Relaxed structures: amorphous In77Ga16Sn7 oxide

A learned potential made each cell by melting and quenching, and DFT then relaxed it at 0 K.

A cell of the glass, with its volume free (Ga6In30O60Sn3), relaxed in r2SCAN+rVV10:
99
Lattice="10.9001 0 0 0 10.9001 0 0 0 10.9001" pbc="T T T"
O 6.469 1.747 0.102
O 4.238 10.785 0.084
In 10.834 0.035 0.254
O 6.758 4.853 0.624
Sn 1.574 6.198 0.961
In 3.469 9.068 0.975
O 0.86 1.751 1.076
O 10.49 6.635 1.127
O 3.831 2.842 1.166
O 9.157 3.694 1.246
O 8.04 7.456 1.215
O 3.625 5.845 1.268
O 1.268 4.284 1.402
Ga 8.049 9.358 1.492
In 5.177 1.12 1.583
In 5.843 6.572 1.577
O 1.675 10.06 1.599
O 9.796 9.843 1.731
Ga 7.349 3.86 2.1
Sn 10.792 3.165 2.386
Ga 3.77 4.295 2.354
O 1.663 7.426 2.584
O 4.525 8.261 2.608
O 6.572 2.292 2.685
O 6.831 10.188 2.66
In 2.047 0.841 2.789
In 9.202 6.405 2.837
O 5.493 4.825 2.907
In 0.338 9.009 3.037
O 4.069 0.472 3.284
O 9.756 1.736 3.353
O 6.89 7.279 3.496
O 1.538 2.622 3.565
O 8.031 4.836 3.556
O 10.634 4.772 3.709
Ga 5.948 8.841 3.683
In 3.245 7.035 3.849
In 7.737 1.201 3.918
O 2.939 4.963 3.881
O 9.923 7.812 4.159
O 0.809 10.708 4.249
In 6.319 5.525 4.743
In 1.429 4.174 4.998
Ga 4.545 0.364 5.096
Ga 10.354 1.065 5.057
O 8.808 10.776 5.091
O 2.653 8.527 5.18
O 4.712 6.696 5.287
O 5.423 9.513 5.341
O 8.23 2.72 5.424
In 9.385 4.357 5.417
O 6.173 1.088 5.556
O 0.014 2.796 5.877
In 1.74 10.081 6.124
O 3.172 0.84 6.212
O 8.046 5.94 6.172
In 9.695 7.467 6.223
O 10.866 5.629 6.4
O 5.846 4.219 6.48
In 7.186 10.229 6.466
In 3.941 7.946 6.747
O 0.177 0.455 6.761
In 7.087 2.449 7.047
O 2.246 3.933 6.956
O 0.298 8.711 7.071
O 8.392 8.768 7.319
In 4.131 3.459 7.531
In 1.171 2.034 7.621
O 8.27 0.717 7.769
In 6.807 5.613 7.906
O 2.421 6.89 8.031
O 3.09 9.575 7.956
O 5.325 7.219 8.093
In 9.891 10.16 8.094
In 0.943 5.257 8.255
O 5.458 2.046 8.369
O 5.975 10.255 8.389
In 4.114 0.322 8.839
O 7.689 3.713 8.785
In 1.394 8.619 8.939
O 2.879 2.057 8.957
O 4.863 4.767 9.045
O 0.428 3.209 9.145
O 0.789 10.693 9.278
O 7.605 6.796 9.413
In 6.403 8.485 9.397
O 10.072 5.473 9.471
In 7.457 0.592 9.68
In 3.8 6.462 9.664
O 10.24 8.595 9.743
In 9.437 3.429 10.033
O 2.135 5.147 10.049
In 5.964 3.492 10.166
O 9.342 1.292 10.294
Sn 9.278 7.018 10.442
O 7.592 9.683 10.646
In 2.066 3.046 10.701
O 2.248 7.803 10.695
O 5.05 7.763 10.858

A cell of the glass, with its volume free (Ga6In30O60Sn3), relaxed in r2SCAN+rVV10:
99
Lattice="10.9862 0 0 0 10.9862 0 0 0 10.9862" pbc="T T T"
O 4.541 2.244 0.182
O 7.502 10.783 0.158
O 10.202 0.328 0.446
O 4.711 10.422 0.356
O 3.275 5.32 0.6
In 7.864 4.276 0.695
In 0.937 9.854 0.737
In 2.813 3.344 1.05
O 8.194 8.331 0.976
In 6.087 1.004 1.372
O 5.51 7.998 1.54
In 10.915 1.892 1.611
O 0.827 3.67 1.55
In 4.966 5.961 1.57
O 2.242 8.442 1.607
In 8.878 10.231 1.775
O 9.184 3.45 2.083
O 6.98 5.48 2.111
In 3.947 9.49 2.117
O 1.394 0.423 2.192
O 10.63 9.336 2.513
In 7.686 7.279 2.681
O 4.495 0.581 2.778
In 10.641 4.882 2.778
O 7.159 10.648 2.757
O 3.494 3.35 2.993
O 6.547 2.389 3.104
O 1.475 5.773 3.249
O 9.777 6.808 3.179
In 0.982 7.719 3.176
O 9.831 1.029 3.272
O 4.604 6.013 3.62
Sn 0.417 10.741 3.887
Sn 4.747 2.167 4.022
In 8.52 2.628 3.993
O 4.436 9.153 4.114
In 2.974 4.913 4.436
O 1.722 9.256 4.36
O 7.263 8.153 4.521
In 6.238 10.165 4.467
O 10.352 3.775 4.598
O 1.644 0.835 5.12
In 4.941 7.341 5.151
O 10.042 9.905 5.214
In 9.358 7.886 5.301
O 4.894 0.677 5.494
O 4.292 3.481 5.488
In 3.157 10.277 5.601
O 7.48 3.407 5.666
O 0.293 6.946 5.664
O 8.881 5.924 5.752
Ga 10.674 5.163 5.9
O 3.22 6.479 5.948
In 0.654 2.427 5.972
O 1.558 4.307 5.987
O 9.692 1.626 6.157
O 7.254 10.482 6.256
Ga 7.367 5.142 6.371
O 4.922 8.925 6.615
Ga 1.793 7.265 6.692
O 6.187 6.529 6.752
Sn 9.189 10.752 6.853
O 2.125 9.098 7.108
O 8.992 8.671 7.345
In 3.499 3.334 7.358
In 5.806 0.569 7.545
In 8.554 2.925 7.466
O 10.191 4.318 7.52
In 6.905 8.515 7.469
O 1.784 2.18 7.788
O 3.785 0.167 8.091
O 7.881 1.078 8.142
O 7.364 4.541 8.173
O 5.231 2.427 8.349
O 1.252 7.054 8.483
In 3.865 9.091 8.504
O 10.36 10.876 8.472
O 3.961 4.826 8.639
In 0.626 9.211 8.669
In 5.767 5.907 8.868
O 6.015 9.823 8.869
Ga 10.358 4.607 9.339
Ga 0.972 2.551 9.366
O 7.187 7.469 9.42
O 10.074 2.683 9.586
O 4.302 7.393 9.562
O 1.166 4.421 9.678
In 2.614 6.012 9.729
In 8.83 0.927 9.981
Ga 5.72 3.099 9.975
O 2.162 9.922 9.965
In 3.468 0.646 10.11
In 9.066 7.478 10.28
O 10.73 8.565 10.438
O 9.331 5.445 10.584
O 5.993 4.812 10.683
O 1.864 1.817 10.773
O 7.301 2.425 10.824
In 6.289 9.006 10.819

A cell of the glass, with its volume free (Ga6In30O60Sn3), relaxed in r2SCAN+rVV10:
99
Lattice="10.9055 0 0 0 10.9055 0 0 0 10.9055" pbc="T T T"
O 6.339 5.107 0.245
O 6.783 2.206 0.286
O 10.119 9.516 0.278
O 2.02 7.843 0.427
O 10.478 6.322 0.679
Ga 8.535 2.452 0.885
O 3.467 10.224 0.894
In 10.869 0.456 1.062
O 1.588 4.399 1.209
In 8.001 9.287 1.228
O 8.806 4.202 1.286
Sn 3.837 8.211 1.257
O 4.519 3.023 1.634
O 7.288 7.219 1.637
In 0.258 8.092 1.604
In 5.751 1.212 1.838
O 1.646 1.726 1.772
O 9.011 0.943 1.94
Ga 5.915 5.896 1.903
O 4.178 6.41 2.036
In 10.607 4.703 2.133
O 0.781 9.987 2.526
O 6.681 10.27 2.55
In 2.739 3.441 2.743
In 2.597 0.078 2.841
O 9.368 8.533 2.827
O 3.875 8.968 3.13
O 6.835 2.329 3.344
O 4.508 0.593 3.43
O 6.624 5.44 3.54
O 1.078 7.356 3.518
In 8.023 7.082 3.649
O 9.456 5.54 3.719
O 0.954 4.075 3.787
In 8.288 0.848 3.897
Ga 5.614 9.805 4.115
In 10.758 9.133 4.348
O 3.87 3.377 4.432
In 7.833 4.053 4.449
O 1.567 1.036 4.535
O 9.264 2.571 4.631
In 3.043 7.792 4.655
O 6.974 8.477 4.799
In 5.303 1.887 4.905
In 0.273 5.87 4.898
O 4.621 6.591 5.142
O 6.688 0.21 5.19
O 9.532 10.571 5.16
In 0.308 2.605 5.266
O 1.551 9.153 5.589
O 4.41 9.413 5.554
In 4.519 4.714 5.862
O 6.313 3.449 5.961
O 10.273 7.529 6.048
O 7.951 5.723 6.143
O 1.959 6.474 6.104
In 2.008 0.163 6.364
O 4.018 0.977 6.442
O 10.849 4.423 6.396
In 6.199 7.238 6.351
In 8.108 9.998 6.53
O 0.809 1.705 7.188
O 3.251 3.82 7.234
Ga 4.803 10.179 7.199
Sn 1.112 7.949 7.313
Ga 9.041 6.714 7.422
O 7.801 8.156 7.537
In 1.516 4.746 7.652
O 5.573 5.608 7.659
In 7.287 4.163 7.758
O 6.565 10.591 7.823
O 5.02 8.322 7.865
O 1.908 9.632 8.078
In 3.938 2.134 8.172
O 8.387 2.322 8.225
O 9.398 10.434 8.336
O 2.142 6.681 8.633
O 10.476 7.589 8.606
In 10.265 1.451 8.661
O 4.279 0.073 8.846
O 8.53 5.494 8.816
O 5.768 2.976 8.891
In 4.28 6.627 8.96
In 6.994 1.178 9.273
In 6.459 8.914 9.329
O 0.805 4.202 9.486
Ga 9.61 8.992 9.46
In 2.669 10.318 9.914
O 1.053 0.69 10.049
O 3.468 2.358 10.15
O 3.646 5.14 10.23
O 8.175 8.042 10.241
O 4.92 7.997 10.499
In 1.574 5.884 10.582
O 7.019 10.465 10.623
O 10.009 2.082 10.706
In 1.519 2.704 10.738
Sn 4.967 3.69 10.705
In 8.373 5.954 10.87

A cell of the glass, with its volume free (Ga6In30O60Sn3), relaxed in r2SCAN+rVV10:
99
Lattice="10.9479 0 0 0 10.9479 0 0 0 10.9479" pbc="T T T"
O 7.776 6.549 0.323
O 2.915 0.05 0.365
In 10.488 2.329 0.45
O 6.03 4.425 0.535
O 2.913 3.311 0.672
Ga 6.841 8.589 0.662
O 6.123 10.458 0.928
In 8.181 4.535 0.999
In 3.851 9.316 1.133
O 9.365 0.63 1.165
O 0.374 9.36 1.22
In 4.985 6.167 1.342
Ga 5.432 2.862 1.419
In 1.122 7.31 1.381
O 8.456 9.153 1.513
O 10.129 3.974 1.691
O 0.831 1.539 1.993
O 3.139 7.196 2.093
In 7.626 0.589 2.327
O 7.085 2.645 2.287
O 6.287 7.663 2.308
O 4.348 1.918 2.503
Sn 10.857 10.798 2.49
In 2.408 2.809 2.601
In 8.541 7.389 2.671
O 10.55 6.761 2.757
O 8.213 5.309 2.992
O 4.871 4.903 3.091
O 3.978 9.834 3.144
O 1.615 4.667 3.307
Sn 10.497 4.813 3.473
O 9.354 0.275 3.721
In 3.197 5.999 3.91
In 5.9 8.82 3.992
O 6.535 10.841 3.989
In 6.681 4.394 4.115
O 1.152 10.462 4.055
In 4.589 0.972 4.293
O 10.398 2.972 4.489
O 8.01 8.363 4.527
O 2.663 2.048 4.574
O 1.788 7.442 4.593
Sn 2.71 9.23 4.652
O 4.417 7.731 4.885
In 0.746 1.449 5.107
In 8.405 10.486 5.327
O 7.703 3.046 5.365
O 9.736 5.321 5.363
O 6.798 5.82 5.612
O 5 2.586 5.693
O 4.062 10.457 5.672
Ga 9.395 3.574 5.97
O 3.381 5.386 6.016
In 8.57 6.995 6.26
In 3.168 3.321 6.486
O 10.566 0.435 6.552
Ga 6.561 2.258 6.58
In 5.19 6.642 6.602
O 1.85 9.296 6.565
O 7.098 0.502 6.654
O 1.211 2.814 6.719
In 1.899 6.936 6.663
O 10.81 7.367 6.937
O 8.816 9.259 6.948
In 10.844 9.452 7.265
O 6.702 7.901 7.384
O 3.743 7.95 7.62
In 3.533 10.099 7.636
O 9.434 2.776 7.66
In 7.049 9.858 8.022
In 0.308 1.723 8.195
O 8.873 6.077 8.248
O 6.59 3.009 8.268
O 2.171 0.386 8.649
O 3.475 3.249 8.627
O 5.47 5.889 8.633
O 1.799 6.076 8.585
O 5.175 10.484 8.868
Ga 8.176 2.387 8.974
In 10.694 6.721 9.02
In 7.258 6.821 9.241
O 10.694 8.876 9.355
O 7.736 0.599 9.525
In 5.176 4.039 9.518
In 3.685 7.166 9.488
O 10.653 0.543 9.877
O 0.93 2.852 9.886
O 7.624 8.887 9.855
In 2.991 1.782 10.164
In 1.896 4.652 10.241
Ga 5.99 0.434 10.266
In 1.321 10.085 10.276
O 8.755 3.177 10.481
O 5.191 2.041 10.631
In 9.235 10.063 10.571
O 3.758 5.51 10.661
O 2.408 8.341 10.694
O 0.387 5.998 10.89
O 5.138 7.978 10.945
